Relaxed structures from a DFT study of Cl substituting for Co at the coincidence interface of B20 CoSi(001) with two sheets of graphene

They can include metastable forms and reference structures, such as a clean host or a free molecule. Learned potentials proposed many of the starting structures, and made any amorphous part.

A slab (C60ClCo47Si48, net moment 0.9 μB), relaxed in r2SCAN+rVV10 with the first 46 atoms held:
156
Lattice="8.7486 0 0 0 8.7486 0 0 0 31.25" pbc="T T F"
C 6.32 0.431 9.846
C 1.259 0.617 9.844
C 3.593 1.201 9.812
C 2.238 1.596 9.82
C 5.925 1.786 9.84
C 4.571 2.179 9.831
C 1.842 2.95 9.824
C 0.489 3.348 9.842
C 4.177 3.535 9.842
C 2.821 3.928 9.833
C 6.508 4.119 9.832
C 5.155 4.514 9.836
C 0.094 4.702 9.836
C 7.488 5.097 9.831
C 2.426 5.284 9.84
C 1.072 5.679 9.85
C 4.761 5.868 9.831
C 3.407 6.262 9.844
C 7.092 6.451 9.848
C 5.738 6.847 9.833
C 3.01 7.617 9.849
C 5.343 8.201 9.832
C 3.99 8.596 9.825
C 7.677 0.037 9.863
C 8.655 1.013 9.854
C 8.259 2.369 9.861
C 6.903 2.764 9.853
C 0.678 7.034 9.872
C 8.072 7.43 9.881
C 1.655 8.012 9.856
Si 2.715 0.742 13.039
Si 7.088 0.723 13.034
Co 3.533 2.921 13.045
Co 7.903 2.899 13.03
Si 2.714 5.113 13.038
Si 7.092 5.099 13.033
Co 3.523 7.294 13.036
Co 7.903 7.28 13.028
Si 1.336 2.848 13.624
Si 5.713 2.848 13.624
Si 1.334 7.224 13.619
Si 5.711 7.226 13.61
Co 0.5 0.695 13.847
Co 4.873 0.696 13.848
Co 0.499 5.068 13.842
Co 4.876 5.074 13.842
C 2.611 0.184 6.482
C 1.257 0.579 6.485
C 4.944 0.767 6.481
C 3.59 1.162 6.479
C 7.277 1.35 6.486
C 5.923 1.746 6.483
C 0.862 1.934 6.484
C 8.256 2.329 6.486
C 3.195 2.517 6.479
C 1.84 2.912 6.481
C 5.528 3.1 6.481
C 4.173 3.495 6.48
C 7.861 3.683 6.485
C 6.506 4.079 6.484
C 1.445 4.267 6.483
C 0.09 4.662 6.485
C 3.778 4.85 6.481
C 2.423 5.245 6.483
C 6.111 5.433 6.484
C 4.756 5.828 6.482
C 8.444 6.016 6.487
C 7.089 6.412 6.486
C 2.028 6.6 6.486
C 0.674 6.995 6.488
C 4.361 7.183 6.483
C 3.007 7.578 6.484
C 6.694 7.766 6.486
C 5.339 8.161 6.483
C 0.278 8.349 6.488
C 7.673 8.745 6.488
Co 7.007 4.149 15.148
Co 7.005 8.522 15.149
Si 3.52 2.003 15.161
Si 7.894 1.998 15.157
Co 2.631 4.155 15.151
Si 3.52 6.379 15.157
Si 7.894 6.375 15.154
Co 2.63 8.527 15.15
Co 1.385 1.938 16.027
Co 5.76 1.937 16.026
Si 0.498 4.177 15.964
Si 4.873 4.178 15.963
Co 1.385 6.312 16.026
Co 5.76 6.311 16.025
Si 0.499 8.551 15.966
Si 4.873 8.551 15.964
Co 3.566 2.86 17.311
Co 7.939 2.858 17.308
Co 3.566 7.234 17.311
Co 7.941 7.234 17.308
Si 2.696 0.628 17.366
Si 7.07 0.627 17.366
Si 2.698 5.004 17.365
Si 7.071 5.003 17.363
Co 0.459 0.676 18.222
Co 4.835 0.676 18.221
Si 1.329 2.814 18.173
Si 5.705 2.813 18.172
Co 0.459 5.051 18.218
Co 4.836 5.051 18.221
Si 1.331 7.188 18.173
Si 5.707 7.19 18.17
Si 3.513 1.993 19.546
Co 2.648 4.136 19.498
Co 7.022 4.132 19.497
Si 7.897 6.37 19.548
Co 2.647 8.505 19.501
Co 7.017 8.509 19.507
Si 7.888 1.992 19.552
Si 3.519 6.367 19.555
Co 1.375 1.944 20.412
Co 5.746 1.946 20.418
Si 0.512 4.178 20.356
Si 4.89 4.177 20.357
Co 1.377 6.321 20.422
Co 5.758 6.325 20.403
Si 0.51 8.558 20.361
Si 4.881 8.559 20.361
Si 2.679 0.618 21.749
Co 3.563 2.866 21.683
Co 7.948 2.87 21.686
Si 7.069 5.007 21.749
Co 3.581 7.248 21.698
Co 7.962 7.251 21.685
Si 7.061 0.648 21.777
Si 2.692 5.01 21.761
Si 5.725 7.192 22.522
Co 0.454 0.647 22.598
Co 4.819 0.694 22.615
Si 1.303 2.808 22.575
Si 5.679 2.791 22.611
Co 0.452 5.028 22.581
Co 4.822 5.03 22.556
Si 1.336 7.181 22.582
Co 6.998 4.081 23.832
Co 2.713 4.085 23.868
Co 2.691 8.489 23.893
Co 7.052 8.506 23.866
Si 3.458 1.957 23.953
Si 7.832 1.961 24.102
Si 3.561 6.303 24.114
Si 7.954 6.324 24.146
Co 5.784 6.284 24.582
Si 4.9 8.348 24.649
Co 1.312 1.907 24.706
Si 0.496 4.105 24.739
Co 1.378 6.26 24.697
Si 0.52 8.462 24.755
Si 4.933 4.208 24.851
Cl 4.8 3.639 26.868
